Relaxed structures: P4/nmm PbClF(001) on F-43m GaAs(100)

2 cells of PbClF(001) on 2 of GaAs(100), with [1-10] along [001]; the film is strained by −2.3% and −2.3% in the plane and +3.2% along its normal. The learned potential PET-MAD placed the film on the substrate, for up to three pairs of terminations. DFT then relaxed up to 6 Å on each side of the interface, with the rest of the substrate held and the rest of the film rigid, and the same atoms of each slab alone.

The interface (16 As, 12 Cl, 12 F, 16 Ga and 12 Pb atoms), relaxed in r2SCAN+rVV10:
68
Lattice="3.9949 3.9949 0 -3.9949 3.9949 0 0 0 56" pbc="T T F"
As -0.006 2.286 6.75
Ga -3.994 3.994 6.655
As -0.003 5.702 6.749
Ga 1.994 1.995 8.257
Ga 1.993 5.991 8.256
As -2 3.992 9.705
As 1.999 3.991 9.704
Ga 0 0 11.112
Ga 0 3.995 11.112
As 0 1.998 12.525
As 0 5.992 12.525
Ga -1.998 1.998 13.937
Ga 1.998 1.998 13.937
As -1.998 3.995 15.35
As 1.997 3.995 15.35
Ga 0 0 16.762
Ga 0 3.995 16.762
As 0 1.998 18.174
As 0 5.992 18.174
Ga -1.998 1.998 19.587
Ga 1.998 1.998 19.587
As -1.998 3.995 20.999
As 1.997 3.995 20.999
Ga 0 0.001 22.421
Ga 0 3.996 22.407
As -0.001 2.009 23.821
As 0 5.983 23.821
Ga -1.998 1.999 25.253
Ga 1.997 1.999 25.253
As -2.288 3.996 26.73
As 2.286 3.996 26.73
Ga -0.001 3.997 27.067
Cl -0.001 2.12 29.153
Cl -0.004 5.874 29.154
Pb -2.025 3.997 30.248
Pb 2.019 3.999 30.248
F -0.003 0.003 31.777
F -2 2.001 31.761
F 1.995 2.001 31.759
F -0.003 3.998 31.758
Pb -0.003 2.011 33.289
Pb -0.003 5.987 33.289
Cl -2 3.999 34.377
Cl 1.995 3.999 34.377
Cl -0.003 2.001 36.558
Cl -0.003 5.995 36.558
Pb -2.001 3.999 37.653
Pb 1.995 3.999 37.653
F -1.999 2.003 39.181
F 1.996 2.003 39.181
F -0.004 3.998 39.175
F 3.991 3.998 39.175
Pb -0.002 2.001 40.703
Pb -0.002 5.996 40.703
Cl -2 3.999 41.8
Cl 1.995 3.999 41.8
Cl -0.003 2.001 43.981
Cl -0.003 5.995 43.981
Pb -1.999 4 45.096
Pb 1.996 4 45.096
F -0.001 0.008 46.617
F -1.997 2.005 46.629
F 1.998 2.005 46.629
F -0.001 4.003 46.617
Pb -0.006 2 48.159
Pb -0.006 5.995 48.159
Cl -2.002 4.005 49.305
Cl 1.993 4.005 49.305

The strained slab of P4/nmm PbClF(001) alone (12 Cl, 12 F and 12 Pb atoms), relaxed in r2SCAN+rVV10:
36
Lattice="3.9949 3.9949 0 -3.9949 3.9949 0 0 0 33.6" pbc="T T F"
Cl -0.005 1.998 6.712
Cl -0.006 5.995 6.711
Pb 1.991 3.996 7.849
Pb -2.002 3.995 7.851
F -2.001 2 9.37
F 1.992 2.002 9.368
F -0.003 3.996 9.369
F 3.991 3.998 9.369
Pb -0.004 2 10.891
Pb -0.004 5.995 10.89
Cl -2.002 3.997 11.995
Cl 1.993 3.997 11.995
Cl -0.005 1.999 14.176
Cl -0.005 5.994 14.176
Pb -2.002 3.997 15.271
Pb 1.993 3.997 15.271
F -2.001 2.001 16.8
F 1.994 2.001 16.8
F -0.006 3.996 16.793
F 3.989 3.996 16.793
Pb -0.004 2 18.321
Pb -0.004 5.994 18.321
Cl -2.002 3.997 19.418
Cl 1.993 3.997 19.418
Cl -0.005 1.999 21.599
Cl -0.005 5.994 21.599
Pb -2.001 3.999 22.714
Pb 1.994 3.999 22.714
F -0.003 0.006 24.235
F -1.998 2.003 24.247
F 1.997 2.003 24.247
F -0.003 4.001 24.235
Pb -0.008 1.998 25.777
Pb -0.008 5.993 25.777
Cl -2.004 4.003 26.923
Cl 1.991 4.003 26.923

The interface (16 As, 12 Cl, 12 F, 16 Ga and 12 Pb atoms), relaxed in r2SCAN+rVV10:
68
Lattice="3.9949 3.9949 0 -3.9949 3.9949 0 0 0 60.48" pbc="T T F"
As 0.002 5.972 7.385
Ga -1.498 5.989 9.171
Ga 1.494 5.989 9.177
As -1.999 3.994 10.497
As 1.998 3.991 10.498
Ga 0 0.022 11.93
Ga -0.001 3.974 11.929
As 0 1.998 13.345
As 0 5.992 13.345
Ga -1.998 1.998 14.758
Ga 1.998 1.998 14.758
As -1.998 3.995 16.17
As 1.997 3.995 16.17
Ga 0 0 17.582
Ga 0 3.995 17.582
As 0 1.998 18.995
As 0 5.992 18.995
Ga -1.998 1.998 20.407
Ga 1.998 1.998 20.407
As -1.998 3.995 21.82
As 1.997 3.995 21.82
Ga 0 0 23.232
Ga 0 3.995 23.232
As 0.027 5.992 24.636
As -0.03 1.998 24.655
Ga -1.984 5.993 25.997
Ga 1.974 5.993 26.123
As 2.066 3.929 27.492
As -1.929 4.061 27.492
Ga 0.077 0.469 28.84
Ga 0.077 3.526 28.84
As -0.686 1.997 30.438
Cl 2.15 3.934 32.862
Cl -1.848 4.044 32.859
Pb 0.181 1.991 33.911
Pb 0.173 5.985 34.029
F -1.833 1.991 35.502
F -3.822 3.983 35.495
F 0.172 3.994 35.495
F -1.823 5.985 35.491
Pb -1.823 3.985 37.011
Pb 2.171 3.991 37.011
Cl 0.174 1.991 38.112
Cl 0.173 5.986 38.112
Cl -1.824 3.987 40.293
Cl 2.171 3.987 40.293
Pb 0.173 1.991 41.389
Pb 0.173 5.986 41.389
F -1.825 1.989 42.91
F -3.821 3.989 42.917
F 0.175 3.989 42.917
F -1.825 5.984 42.91
Pb -1.823 3.988 44.439
Pb 2.172 3.988 44.439
Cl 0.174 1.991 45.535
Cl 0.173 5.986 45.535
Cl -1.824 3.987 47.717
Cl 2.171 3.987 47.717
Pb 0.175 1.992 48.831
Pb 0.175 5.987 48.831
F -1.822 1.994 50.352
F -3.818 3.991 50.364
F 0.177 3.991 50.364
F -1.822 5.989 50.352
Pb -1.827 3.986 51.894
Pb 2.167 3.986 51.894
Cl 0.172 1.996 53.04
Cl 0.172 5.991 53.04
